Relaxed structures from a DFT study of these cases:
- the reaction Zr* + F* + SiCl4(g) → ZrCl* + SiFCl3(g) at a top Zr atom (originally bonded to 6 F) on β-ZrF4(100)
- the reaction Zr* + 4 F* + SiCl4(g) → Zr vacancy + ZrF3Cl(g) + SiFCl3(g) at a top Zr atom (originally bonded to 6 F) on β-ZrF4(100)
- the reaction ZrCl* + 3 F* → Zr vacancy + ZrF3Cl(g) at a top Zr atom (originally bonded to 6 F) on β-ZrF4(100)
- the reaction Zr* + 4 F* → Zr vacancy + ZrF4(g) at a top Zr atom (originally bonded to 6 F) on β-ZrF4(100)
- the reaction Zr* + 4 F* + HCl(g) → Zr vacancy + ZrF3Cl(g) + HF(g) at a top Zr atom (originally bonded to 6 F) on β-ZrF4(100)
- a top Zr atom (originally bonded to 6 F) carrying 1 Cl (the surface has 1 F fewer) on β-ZrF4(100)
- the etch reaction ZrF4(s) + HCl(g) → ZrF3Cl(g) + HF(g) of bulk ZrF4 (C2/c)
- the reaction Zr* + F* + HCl(g) → ZrCl* + HF(g) at a top Zr atom (originally bonded to 6 F) on β-ZrF4(100)

They can include metastable forms and reference structures, such as a clean host or a free molecule. Learned potentials proposed many of the starting structures, and made any amorphous part.

A slab (ClF127Zr32), relaxed in r2SCAN+rVV10 with the first 54 atoms held:
160
Lattice="12.5928 0 0 3.1541 12.1914 0 0 0 32.5" pbc="T T F"
F 8.293 0.229 6.013
F 3.203 1.425 6
F 3.574 6.325 6.014
F 11.076 7.521 6
F 10.513 4.226 6.604
F 6.764 6.041 6.618
F 5.794 10.322 6.604
F 14.638 12.137 6.618
F 1.495 4.386 6.896
F 9.369 10.482 6.896
F 5.878 0.895 7.079
F 13.751 6.991 7.079
F 4.005 3.724 7.285
F 11.879 9.819 7.285
Zr 4.113 1.719 7.613
Zr 2.83 5.574 7.57
Zr 11.987 7.815 7.613
Zr 10.704 11.67 7.57
F 10.845 2.102 8.087
F 6.126 8.197 8.088
F 8.74 5.354 8.188
F 4.021 11.45 8.188
F 11.486 5.972 8.32
F 6.767 12.068 8.32
F 4.787 5.819 8.4
F 12.66 11.915 8.4
Zr 11.532 0.152 8.48
Zr 10.416 4.125 8.471
Zr 6.812 6.248 8.48
Zr 5.697 10.221 8.471
F 7.436 0.999 9.049
F 2.662 2.151 9
F 2.717 7.094 9.049
F 10.536 8.247 9.001
F 0.376 1.393 9.327
F 5.309 2.244 9.284
F 8.855 3.015 9.265
F 12.305 3.808 9.312
F 6.688 4.335 9.289
F 8.249 7.488 9.327
F 13.182 8.34 9.285
F 4.135 9.111 9.265
F 7.586 9.904 9.312
F 14.561 10.431 9.289
F 2.225 4.56 9.396
F 10.1 10.656 9.396
F 10.72 0.757 10.428
Zr 7.088 2.545 10.386
Zr 1.327 2.974 10.4
F 10.132 5.055 10.414
F 6.001 6.853 10.428
Zr 2.369 8.641 10.386
Zr 9.201 9.069 10.4
F 5.413 11.15 10.414
F 6.212 0.951 11.437
F 1.832 1.197 11.438
F 8.634 1.645 11.51
F 12.27 2.469 11.535
F 3.092 3.341 11.501
F 5.619 3.483 11.541
F 8.026 4.052 11.476
F 13.401 4.659 11.536
F 14.084 7.069 11.466
F 9.705 7.28 11.452
F 3.926 7.731 11.478
F 10.964 9.423 11.497
F 3.313 10.136 11.466
F 8.666 10.735 11.535
F 7.567 8.551 11.57
F 13.493 9.581 11.56
F 12.212 0.089 12.332
Zr 4.661 11.487 12.338
Zr 10.609 1.465 12.36
F 10.285 3.488 12.382
Zr 9.386 5.389 12.351
F 7.499 6.191 12.38
Zr 5.886 7.565 12.371
F 5.578 9.586 12.383
F 5.11 5.686 12.757
F 11.392 5.684 12.792
F 6.672 11.78 12.759
F 12.96 11.794 12.782
F 4.62 1.79 13.143
F 2.71 5.201 13.116
F 10.556 11.256 13.115
Zr 8.677 12.075 13.149
Zr 4.306 3.824 13.163
Zr 13.412 5.994 13.178
F 12.482 7.883 13.189
Zr 12.175 9.908 13.177
F 1.522 0.68 13.93
F 6.928 1.237 13.963
F 9.337 1.82 14.037
F 11.837 1.884 13.99
F 6.233 3.624 14.047
F 13.126 4.055 13.99
F 9.376 6.738 13.977
F 2.165 7.352 14.035
F 4.557 7.899 13.958
F 3.913 10.451 14.024
F 2.699 2.857 14.067
F 8.656 4.311 14.072
F 7.085 7.958 14.097
F 10.526 8.914 14.053
F 14.103 9.76 14.08
F 8.365 10.139 14.051
F 4.853 0.193 15.076
Zr 0.983 2.324 15.113
Zr 7.797 2.7 15.117
F 4.186 4.644 15.097
F 12.002 10.667 15.099
F 12.731 6.252 15.155
Zr 8.851 8.396 15.15
Zr 3.113 8.857 15.156
F 12.695 0.704 16.087
F 4.929 9.247 16.084
F 8.257 0.896 16.209
F 2.577 1.449 16.207
F 6.081 2.163 16.217
F 12.013 3.141 16.193
F 1.843 3.921 16.246
F 8.134 6.751 16.241
F 3.51 7.064 16.215
F 10.525 7.462 16.253
F 13.918 8.374 16.252
F 9.758 9.934 16.276
F 9.429 3.139 16.388
F 7.26 4.273 16.416
F 7.451 9.119 16.51
F 2.781 10.363 16.543
Zr 4.47 1.101 17.033
Zr 3.341 5.133 17.035
Zr 12.412 7.248 17.084
Zr 11.22 11.202 17.061
F 6.696 11.456 17.112
F 5.373 5.732 17.237
F 13.301 11.427 17.157
F 4.101 3.187 17.268
F 14.137 6.106 17.44
F 11.888 9.254 17.422
F 9.338 12.114 17.387
F 11.67 5.281 17.465
F 10.543 1.446 17.92
Zr 10.821 3.479 17.901
Zr 7.298 5.717 17.877
Zr 5.949 9.635 17.948
Zr 15.157 12.019 17.885
F 9.211 4.991 18.106
F 4.454 11.212 18.213
F 6.944 7.602 18.456
F 4.496 8.589 18.606
Cl 13.085 2.089 18.712
F 4.324 1.125 18.898
F 3.447 5.119 18.905
F 11.346 11.443 18.917
F 12.294 7.266 18.96
F 6.861 4.78 19.447
F 6.909 10.123 19.493
F 14.673 11.415 19.588
F 10.599 3.535 19.761

A slab (ClF127Zr32), relaxed in r2SCAN+rVV10 with the first 54 atoms held:
160
Lattice="12.5928 0 0 3.1541 12.1914 0 0 0 32.5" pbc="T T F"
F 8.293 0.229 6.013
F 3.203 1.425 6
F 3.574 6.325 6.014
F 11.076 7.521 6
F 10.513 4.226 6.604
F 6.764 6.041 6.618
F 5.794 10.322 6.604
F 14.638 12.137 6.618
F 1.495 4.386 6.896
F 9.369 10.482 6.896
F 5.878 0.895 7.079
F 13.751 6.991 7.079
F 4.005 3.724 7.285
F 11.879 9.819 7.285
Zr 4.113 1.719 7.613
Zr 2.83 5.574 7.57
Zr 11.987 7.815 7.613
Zr 10.704 11.67 7.57
F 10.845 2.102 8.087
F 6.126 8.197 8.088
F 8.74 5.354 8.188
F 4.021 11.45 8.188
F 11.486 5.972 8.32
F 6.767 12.068 8.32
F 4.787 5.819 8.4
F 12.66 11.915 8.4
Zr 11.532 0.152 8.48
Zr 10.416 4.125 8.471
Zr 6.812 6.248 8.48
Zr 5.697 10.221 8.471
F 7.436 0.999 9.049
F 2.662 2.151 9
F 2.717 7.094 9.049
F 10.536 8.247 9.001
F 0.376 1.393 9.327
F 5.309 2.244 9.284
F 8.855 3.015 9.265
F 12.305 3.808 9.312
F 6.688 4.335 9.289
F 8.249 7.488 9.327
F 13.182 8.34 9.285
F 4.135 9.111 9.265
F 7.586 9.904 9.312
F 14.561 10.431 9.289
F 2.225 4.56 9.396
F 10.1 10.656 9.396
F 10.72 0.757 10.428
Zr 7.088 2.545 10.386
Zr 1.327 2.974 10.4
F 10.132 5.055 10.414
F 6.001 6.853 10.428
Zr 2.369 8.641 10.386
Zr 9.201 9.069 10.4
F 5.413 11.15 10.414
F 6.204 0.955 11.441
F 14.085 7.038 11.427
F 9.708 7.285 11.443
F 1.831 1.193 11.454
F 8.639 1.646 11.494
F 3.087 3.34 11.503
F 8.027 4.059 11.457
F 13.387 4.636 11.546
F 3.92 7.745 11.494
F 10.954 9.438 11.508
F 13.493 9.578 11.545
F 3.309 10.158 11.456
F 8.667 10.745 11.536
F 12.281 2.459 11.566
F 5.62 3.465 11.561
F 7.568 8.552 11.564
Zr 9.382 5.394 12.341
Zr 4.664 11.486 12.345
F 12.213 0.1 12.374
Zr 10.607 1.468 12.369
F 10.288 3.489 12.384
F 7.491 6.192 12.372
Zr 5.893 7.556 12.366
F 5.577 9.579 12.375
F 5.076 5.68 12.735
F 12.961 11.789 12.74
F 11.384 5.674 12.78
F 6.666 11.778 12.786
F 2.677 5.169 13.144
F 12.473 7.882 13.114
F 10.564 11.27 13.137
F 4.598 1.787 13.173
Zr 4.291 3.813 13.184
Zr 13.396 5.989 13.151
Zr 12.184 9.918 13.176
Zr 8.686 12.085 13.156
F 2.194 7.367 13.925
F 1.49 0.648 13.986
F 6.914 1.27 13.953
F 9.306 1.809 13.991
F 8.613 4.353 14.015
F 9.395 6.775 13.958
F 4.601 7.865 13.983
F 8.383 10.126 14.016
F 3.914 10.408 14.003
F 11.8 1.862 14.094
F 2.644 2.838 14.071
F 6.218 3.665 14.062
F 13.068 4.051 14.077
F 7.094 7.966 14.076
F 10.587 8.945 14.101
F 14.091 9.738 14.052
F 4.879 0.161 15.097
Zr 7.812 2.742 15.117
F 4.153 4.606 15.117
F 12.749 6.331 15.079
Zr 8.857 8.416 15.136
Zr 3.112 8.799 15.1
F 12.071 10.774 15.105
Zr 0.954 2.294 15.165
F 9.551 3.269 16.142
F 4.856 9.25 16.144
F 8.223 0.992 16.214
F 2.598 1.458 16.238
F 6.031 2.2 16.174
F 8.08 6.762 16.207
F 3.477 7.01 16.174
F 13.953 8.309 16.204
F 9.76 10.038 16.243
F 0.2 0.662 16.286
F 1.837 3.88 16.292
F 10.455 7.602 16.274
F 15.238 10.362 16.385
F 12.114 2.995 16.539
F 7.302 4.24 16.495
F 7.455 9.14 16.472
Zr 4.488 1.112 17.044
F 11.442 5.399 17.037
Zr 12.368 7.254 17.032
Zr 11.231 11.27 17.038
Zr 3.31 5.125 17.058
F 6.728 11.448 17.141
F 5.352 5.745 17.215
F 13.291 11.922 17.222
F 4.096 3.204 17.337
F 12.009 9.342 17.304
F 14.057 6.064 17.433
F 9.377 12.176 17.438
Zr 7.267 5.744 17.886
Zr 15.19 11.707 17.929
Zr 10.706 3.638 17.961
Zr 6.021 9.59 17.964
F 9.187 5.171 18.187
F 4.509 11.117 18.247
F 7.015 7.654 18.462
F 9.303 2.515 18.609
F 4.576 8.532 18.632
F 4.3 1.128 18.909
F 3.425 5.194 18.925
F 12.131 7.246 18.888
F 11.361 11.318 18.906
Cl 12.147 1.602 19.188
F 14.571 10.503 19.228
F 11.431 4.406 19.521
F 6.783 4.872 19.475
F 6.92 10.147 19.52
